Relaxed structures from a DFT study of Sn on C's site at the perfect 60° dislocation in C (Fd-3m)

They can include metastable forms and reference structures, such as a clean host or a free molecule. Learned potentials proposed many of the starting structures, and made any amorphous part.

The defect in the dipole's cell (C575Sn), relaxed in r2SCAN:
576
Lattice="12.0139 -12.4428 -0.6618 14.2418 12.4428 0.4701 0 0 10.0687" pbc="T T T"
C 15.673 -0.239 -0.067
C 17.031 0.319 -0.085
C 12.98 -10.631 0.022
C 14.508 -10.128 0.041
C 10.181 -2.405 0.03
C 14.496 -2.345 0.019
C 11.556 -1.853 -0.009
C 15.923 -1.793 0.02
C 10.149 -10.094 0.057
C 10.253 -8.555 0.097
C 14.614 -8.579 0.074
C 16.13 -8.086 0.107
C 11.711 -8.045 0.081
C 11.746 -6.504 0.091
C 16.147 -6.503 0.113
C 8.891 -6.009 0.148
C 13.196 -5.983 0.081
C 8.876 -4.508 0.131
C 13.163 -4.431 0.064
C 17.61 -4.363 0.134
C 10.272 -3.95 0.081
C 14.603 -3.901 0.063
C 7.427 -2.122 0.14
C 7.46 -6.493 0.22
C 17.635 -5.974 0.152
C 19.112 -3.783 0.181
C 19.053 -2.161 0.159
C 7.209 -0.684 0.197
C 6.027 -4.044 0.324
C 20.818 -1.666 0.31
C 4.598 -4.473 0.388
C 6.048 -2.588 0.358
C 25.496 -0.235 0.42
C 21.18 -0.125 0.37
C 22.691 0.312 0.433
C 3.337 -1.86 0.52
C 22.932 1.864 0.542
C 3.576 -0.308 0.63
C 0.763 0.271 0.632
C 5.087 0.12 0.695
C 20.223 2.577 0.704
C 20.249 4.033 0.736
C 21.681 4.464 0.67
C 5.442 1.661 0.754
C 18.843 6.48 0.823
C 19.057 0.667 0.867
C 7.193 2.143 0.903
C 18.842 2.106 0.921
C 7.13 3.77 0.881
C 8.626 4.346 0.926
C 17.406 4.484 0.921
C 8.589 5.963 0.902
C 17.432 5.998 0.886
C 10.064 6.491 0.937
C 14.537 6.481 0.9
C 10.328 1.772 1.043
C 11.755 2.324 1.044
C 16.094 2.361 1.018
C 11.641 3.881 0.998
C 16.012 3.884 0.956
C 13.087 4.412 0.994
C 13.05 5.963 0.975
C 10.109 8.081 0.954
C 14.56 8.057 0.976
C 11.636 8.582 0.988
C 16.018 8.563 0.961
C 11.746 10.14 1.019
C 16.119 10.109 1.004
C 13.275 10.677 1.025
C 9.234 -0.345 1.146
C 10.586 0.216 1.131
C 14.705 1.828 1.071
C 13.517 -0.272 1.181
C 17.868 -0.122 1.207
C 14.91 0.273 1.164
C 10.813 -10.617 1.293
C 12.303 -10.108 1.294
C 12.412 -8.564 1.328
C 13.899 -8.053 1.334
C 13.929 -6.499 1.342
C 11.001 -4.454 1.34
C 15.369 -4.408 1.34
C 12.417 -3.919 1.315
C 12.313 -2.366 1.269
C 16.738 -2.285 1.321
C 9.449 -1.923 1.285
C 13.718 -1.829 1.253
C 18.22 -1.671 1.343
C 9.563 -8.033 1.377
C 9.597 -6.514 1.391
C 18.383 -6.505 1.436
C 11.028 -5.992 1.357
C 15.403 -5.981 1.357
C 8.171 -4.052 1.418
C 16.836 -3.857 1.362
C 8.133 -2.586 1.359
C 6.741 -6.005 1.521
C 6.743 -4.53 1.533
C 19.867 -4.32 1.472
C 21.397 -3.822 1.542
C 21.482 -2.248 1.576
C 23.083 -1.768 1.626
C 20.504 0.522 1.586
C 3.901 -3.938 1.687
C 3.969 -2.417 1.738
C 5.371 -2.011 1.701
C 23.327 -0.225 1.679
C 24.844 0.284 1.7
C 22.282 2.413 1.837
C 7.134 -0.627 1.898
C 5.668 -0.495 1.935
C 1.424 -0.256 1.882
C 2.949 0.237 1.91
C 20.855 1.995 1.871
C 22.364 3.932 1.889
C 3.178 1.775 1.96
C 4.771 2.241 2.009
C 4.848 3.815 2.04
C 15.391 5.871 1.959
C 6.374 4.308 2.108
C 19.534 4.507 2.052
C 19.54 5.987 2.06
C 7.848 6.493 2.142
C 16.728 6.496 2.132
C 8.03 1.673 2.226
C 18.17 2.482 2.236
C 9.401 3.838 2.215
C 18.121 3.996 2.175
C 10.858 4.382 2.233
C 15.292 4.388 2.184
C 10.784 5.971 2.191
C 12.231 6.471 2.217
C 16.706 8.038 2.192
C 12.34 8.061 2.25
C 13.844 8.656 2.234
C 8.339 0.143 2.303
C 12.532 1.803 2.33
C 16.837 1.884 2.303
C 9.506 2.27 2.258
C 13.94 2.344 2.312
C 13.832 3.897 2.256
C 13.944 10.171 2.257
C 15.461 10.651 2.283
C 11.347 -0.297 2.425
C 12.737 0.246 2.409
C 17.116 0.345 2.444
C 12.979 -10.632 2.541
C 14.5 -2.34 2.537
C 11.556 -1.856 2.512
C 15.933 -1.788 2.54
C 15.718 -0.234 2.462
C 10.146 -10.094 2.571
C 14.507 -10.128 2.56
C 10.251 -8.555 2.613
C 14.613 -8.579 2.592
C 16.13 -8.085 2.624
C 11.711 -8.046 2.597
C 11.746 -6.504 2.607
C 16.147 -6.503 2.63
C 13.197 -5.983 2.598
C 13.164 -4.43 2.581
C 10.272 -3.953 2.603
C 14.605 -3.899 2.58
C 10.181 -2.408 2.551
C 7.388 -2.045 2.571
C 7.457 -6.499 2.74
C 8.89 -6.015 2.673
C 17.636 -5.973 2.669
C 8.877 -4.517 2.659
C 17.61 -4.362 2.651
C 19.109 -3.783 2.695
C 19.057 -2.153 2.676
C 6.025 -4.027 2.838
C 20.784 -1.667 2.823
C 4.591 -4.464 2.908
C 6.044 -2.552 2.861
C 25.501 -0.241 2.947
C 21.078 -0.126 2.867
C 22.666 0.319 2.935
C 3.361 -1.835 3.047
C 22.924 1.864 3.054
C 3.612 -0.304 3.166
C 5.19 0.125 3.233
C 0.761 0.268 3.153
C 20.223 2.541 3.237
C 21.677 4.455 3.19
C 5.477 1.664 3.278
C 20.245 4.015 3.26
C 7.188 2.137 3.422
C 7.134 3.77 3.403
C 8.628 4.346 3.448
C 17.395 4.499 3.439
C 8.593 5.963 3.43
C 17.388 5.997 3.422
C 18.819 6.488 3.358
C 18.878 2.028 3.527
C 16.083 2.385 3.548
C 11.609 3.826 3.521
C 16.002 3.928 3.495
C 13.017 4.364 3.518
C 12.72 5.853 3.502
C 10.071 6.494 3.469
Sn 14.484 6.508 3.481
C 10.108 8.08 3.475
C 14.575 8.388 3.512
C 11.631 8.583 3.508
C 16.046 8.641 3.49
C 11.748 10.138 3.541
C 16.156 10.153 3.529
C 10.533 0.206 3.638
C 10.308 1.751 3.56
C 14.702 1.837 3.587
C 11.731 2.294 3.564
C 13.276 10.666 3.56
C 9.143 -0.373 3.655
C 13.519 -0.268 3.69
C 14.909 0.276 3.675
C 10.809 -10.618 3.811
C 12.301 -10.108 3.812
C 12.411 -8.564 3.845
C 12.418 -3.919 3.832
C 12.315 -2.366 3.785
C 16.736 -2.293 3.839
C 9.428 -1.912 3.794
C 13.719 -1.828 3.769
C 17.92 -0.164 3.796
C 13.898 -8.054 3.851
C 9.567 -8.032 3.895
C 9.6 -6.518 3.908
C 13.928 -6.499 3.86
C 11.029 -5.992 3.874
C 15.402 -5.982 3.874
C 11.003 -4.454 3.857
C 15.368 -4.41 3.858
C 8.151 -4.015 3.92
C 16.834 -3.86 3.88
C 8.096 -2.504 3.861
C 18.219 -1.693 3.872
C 18.383 -6.504 3.955
C 6.74 -5.999 4.034
C 6.738 -4.521 4.045
C 19.866 -4.318 3.991
C 21.396 -3.82 4.061
C 21.482 -2.244 4.091
C 23.08 -1.767 4.14
C 3.907 -3.936 4.212
C 5.415 -2.003 4.23
C 23.317 -0.225 4.19
C 24.841 0.284 4.217
C 20.6 0.488 4.165
C 19.131 0.609 4.2
C 3.989 -2.41 4.263
C 1.421 -0.255 4.402
C 2.94 0.237 4.422
C 20.899 2.003 4.397
C 22.302 2.419 4.359
C 22.372 3.935 4.408
C 5.764 -0.53 4.516
C 3.177 1.775 4.474
C 4.772 2.245 4.524
C 4.848 3.817 4.556
C 6.374 4.31 4.626
C 19.53 4.517 4.566
C 19.54 5.993 4.579
C 18.133 2.568 4.74
C 9.4 3.834 4.741
C 18.102 4.035 4.683
C 7.848 6.494 4.664
C 16.707 8.04 4.732
C 8.029 1.65 4.757
C 12.532 1.802 4.849
C 16.817 1.898 4.817
C 9.505 2.261 4.78
C 13.941 2.343 4.834
C 13.832 3.894 4.797
C 10.858 4.379 4.768
C 15.291 4.385 4.817
C 10.784 5.969 4.775
C 12.23 6.47 4.781
C 16.72 6.493 4.76
C 12.339 8.06 4.766
C 13.843 8.655 4.797
C 13.943 10.171 4.838
C 15.457 10.652 4.815
C 11.346 -0.298 4.935
C 8.393 0.1 4.892
C 12.738 0.247 4.92
C 11.556 -1.855 5.025
C 15.672 -0.236 4.968
C 17.028 0.325 4.953
C 15.38 5.864 5.005
C 12.98 -10.632 5.06
C 10.149 -10.094 5.093
C 14.509 -10.129 5.078
C 10.252 -8.556 5.132
C 14.614 -8.579 5.11
C 16.13 -8.086 5.142
C 11.711 -8.045 5.115
C 11.746 -6.504 5.125
C 16.147 -6.503 5.148
C 13.196 -5.983 5.115
C 13.163 -4.431 5.098
C 10.271 -3.951 5.115
C 14.603 -3.9 5.097
C 10.18 -2.406 5.064
C 14.496 -2.344 5.054
C 15.923 -1.791 5.055
C 8.89 -6.009 5.181
C 17.635 -5.974 5.188
C 8.876 -4.509 5.165
C 17.61 -4.363 5.169
C 19.111 -3.783 5.216
C 19.052 -2.16 5.194
C 7.426 -2.123 5.177
C 7.208 -0.685 5.234
C 7.46 -6.493 5.255
C 20.817 -1.666 5.346
C 4.596 -4.472 5.432
C 6.026 -4.044 5.362
C 6.048 -2.589 5.395
C 21.179 -0.125 5.405
C 25.497 -0.236 5.474
C 22.69 0.312 5.469
C 3.337 -1.86 5.559
C 22.932 1.864 5.577
C 3.576 -0.309 5.667
C 5.086 0.119 5.731
C 0.763 0.27 5.674
C 20.222 2.578 5.739
C 21.68 4.465 5.704
C 5.442 1.66 5.79
C 20.249 4.034 5.773
C 19.057 0.667 5.902
C 7.193 2.142 5.94
C 7.13 3.769 5.92
C 18.841 6.482 5.893
C 18.842 2.106 5.957
C 11.641 3.88 6.041
C 16.012 3.884 6.048
C 8.626 4.345 5.968
C 13.086 4.411 6.042
C 17.405 4.485 5.978
C 8.588 5.962 5.956
C 13.048 5.963 6.028
C 17.43 5.999 5.976
C 10.062 6.49 6.002
C 10.109 8.08 5.996
C 14.558 8.057 6.026
C 11.635 8.581 6.027
C 16.017 8.564 6.008
C 16.119 10.109 6.045
C 10.328 1.771 6.081
C 14.705 1.828 6.114
C 11.755 2.323 6.083
C 16.094 2.362 6.088
C 14.533 6.481 6.078
C 11.746 10.139 6.062
C 13.275 10.675 6.092
C 9.235 -0.346 6.181
C 13.517 -0.271 6.217
C 17.868 -0.122 6.243
C 10.586 0.216 6.167
C 14.909 0.273 6.201
C 10.812 -10.616 6.331
C 12.302 -10.107 6.33
C 12.417 -3.919 6.349
C 12.313 -2.366 6.303
C 9.45 -1.923 6.32
C 13.718 -1.828 6.288
C 12.412 -8.563 6.363
C 13.898 -8.053 6.368
C 9.563 -8.032 6.411
C 9.598 -6.513 6.424
C 13.928 -6.498 6.376
C 11.028 -5.991 6.39
C 15.402 -5.98 6.392
C 11.001 -4.453 6.374
C 15.368 -4.408 6.374
C 16.836 -3.857 6.396
C 8.134 -2.586 6.394
C 16.738 -2.285 6.355
C 18.219 -1.671 6.377
C 18.381 -6.506 6.474
C 19.867 -4.321 6.509
C 8.173 -4.051 6.452
C 6.748 -6.005 6.559
C 6.746 -4.529 6.569
C 21.399 -3.822 6.58
C 21.482 -2.248 6.613
C 20.504 0.522 6.62
C 3.9 -3.94 6.727
C 5.369 -2.012 6.738
C 23.082 -1.77 6.664
C 23.327 -0.226 6.716
C 24.844 0.285 6.741
C 3.966 -2.422 6.775
C 7.134 -0.626 6.934
C 1.422 -0.264 6.922
C 2.946 0.231 6.946
C 20.856 1.995 6.905
C 22.282 2.414 6.871
C 22.365 3.933 6.923
C 5.666 -0.497 6.971
C 3.177 1.772 6.996
C 4.769 2.24 7.045
C 4.847 3.814 7.075
C 6.373 4.307 7.144
C 19.538 4.506 7.09
C 19.552 5.987 7.105
C 18.125 3.995 7.217
C 7.846 6.491 7.183
C 16.678 6.512 7.236
C 16.704 8.031 7.242
C 8.342 0.146 7.338
C 8.033 1.676 7.262
C 16.841 1.874 7.347
C 9.514 2.276 7.295
C 18.173 2.479 7.275
C 9.41 3.844 7.255
C 13.839 3.9 7.307
C 10.878 4.395 7.279
C 15.262 4.429 7.289
C 10.836 5.97 7.263
C 15.233 5.985 7.302
C 12.32 6.489 7.276
C 12.357 8.051 7.282
C 13.849 8.571 7.29
C 13.96 10.125 7.326
C 15.455 10.632 7.327
C 12.738 0.249 7.445
C 12.536 1.809 7.367
C 13.943 2.345 7.351
C 11.557 -1.854 7.547
C 11.349 -0.294 7.46
C 15.719 -0.237 7.498
C 17.119 0.34 7.483
C 12.979 -10.633 7.575
C 10.145 -10.09 7.605
C 14.505 -10.129 7.594
C 10.251 -8.553 7.647
C 14.612 -8.579 7.626
C 11.711 -8.044 7.631
C 11.746 -6.503 7.641
C 13.196 -5.983 7.632
C 13.164 -4.43 7.615
C 10.273 -3.952 7.638
C 14.605 -3.899 7.614
C 10.183 -2.407 7.586
C 14.499 -2.341 7.571
C 7.389 -2.044 7.606
C 15.933 -1.789 7.574
C 16.129 -8.086 7.659
C 16.146 -6.503 7.664
C 8.895 -6.015 7.708
C 17.633 -5.974 7.704
C 8.879 -4.516 7.693
C 17.609 -4.363 7.685
C 19.109 -3.783 7.73
C 19.057 -2.155 7.71
C 7.465 -6.499 7.775
C 4.597 -4.464 7.942
C 6.029 -4.026 7.872
C 6.045 -2.552 7.896
C 20.783 -1.667 7.857
C 21.078 -0.126 7.901
C 25.503 -0.248 7.981
C 22.665 0.319 7.969
C 3.343 -1.863 8.08
C 22.924 1.866 8.088
C 3.599 -0.317 8.199
C 0.76 0.265 8.187
C 21.681 4.455 8.224
C 5.185 0.119 8.267
C 5.473 1.661 8.312
C 20.227 2.538 8.271
C 20.25 4.013 8.295
C 7.134 3.77 8.438
C 18.826 6.489 8.392
C 7.191 2.138 8.457
C 15.996 3.928 8.53
C 8.633 4.348 8.483
C 17.394 4.501 8.473
C 8.601 5.961 8.464
C 13.057 5.973 8.536
C 17.39 6.005 8.459
C 10.095 6.492 8.504
C 14.518 6.496 8.525
C 14.552 8.048 8.537
C 10.119 8.079 8.51
C 11.642 8.576 8.542
C 16.016 8.559 8.52
C 10.32 1.771 8.594
C 14.704 1.833 8.622
C 18.883 2.024 8.56
C 11.754 2.323 8.598
C 16.085 2.379 8.582
C 11.645 3.884 8.554
C 13.09 4.415 8.553
C 11.753 10.131 8.575
C 16.119 10.103 8.563
C 13.283 10.646 8.593
C 9.147 -0.365 8.689
C 13.52 -0.269 8.725
C 10.541 0.217 8.672
C 14.91 0.273 8.709
C 10.809 -10.615 8.841
C 12.301 -10.107 8.844
C 12.315 -2.366 8.819
C 9.431 -1.908 8.828
C 13.719 -1.828 8.803
C 17.923 -0.17 8.83
C 12.411 -8.563 8.879
C 13.898 -8.054 8.885
C 9.568 -8.031 8.93
C 9.602 -6.517 8.943
C 13.928 -6.499 8.894
C 11.03 -5.992 8.909
C 15.401 -5.982 8.909
C 11.004 -4.454 8.892
C 15.367 -4.411 8.892
C 12.419 -3.919 8.866
C 16.834 -3.861 8.914
C 8.099 -2.501 8.895
C 16.737 -2.295 8.873
C 18.22 -1.696 8.906
C 18.382 -6.504 8.986
C 19.867 -4.318 9.023
C 8.154 -4.013 8.954
C 6.748 -5.999 9.064
C 6.743 -4.52 9.078
C 21.399 -3.82 9.091
C 21.483 -2.244 9.122
C 3.908 -3.937 9.241
C 23.08 -1.769 9.17
C 23.317 -0.225 9.221
C 24.84 0.287 9.243
C 20.602 0.487 9.199
C 19.133 0.606 9.235
C 3.987 -2.416 9.295
C 5.414 -2.004 9.262
C 1.419 -0.263 9.431
C 20.9 2.002 9.431
C 22.303 2.42 9.394
C 22.374 3.935 9.443
C 5.763 -0.531 9.548
C 2.936 0.231 9.454
C 3.175 1.773 9.507
C 4.771 2.243 9.557
C 4.847 3.816 9.59
C 19.535 4.515 9.595
C 19.552 5.993 9.604
C 18.106 4.031 9.709
C 6.373 4.309 9.659
C 15.236 5.984 9.732
C 7.847 6.493 9.693
C 16.683 6.507 9.73
C 8.032 1.654 9.789
C 16.822 1.886 9.841
C 9.512 2.268 9.812
C 18.137 2.563 9.769
C 9.408 3.841 9.77
C 13.841 3.9 9.814
C 10.877 4.394 9.791
C 15.265 4.428 9.78
C 10.836 5.969 9.773
C 12.32 6.489 9.79
C 16.709 8.031 9.751
C 12.357 8.051 9.801
C 13.849 8.571 9.805
C 13.959 10.125 9.837
C 15.451 10.632 9.838
C 8.394 0.103 9.925
C 12.537 1.809 9.88
C 13.945 2.345 9.864
C 11.348 -0.295 9.969
C 12.74 0.25 9.952
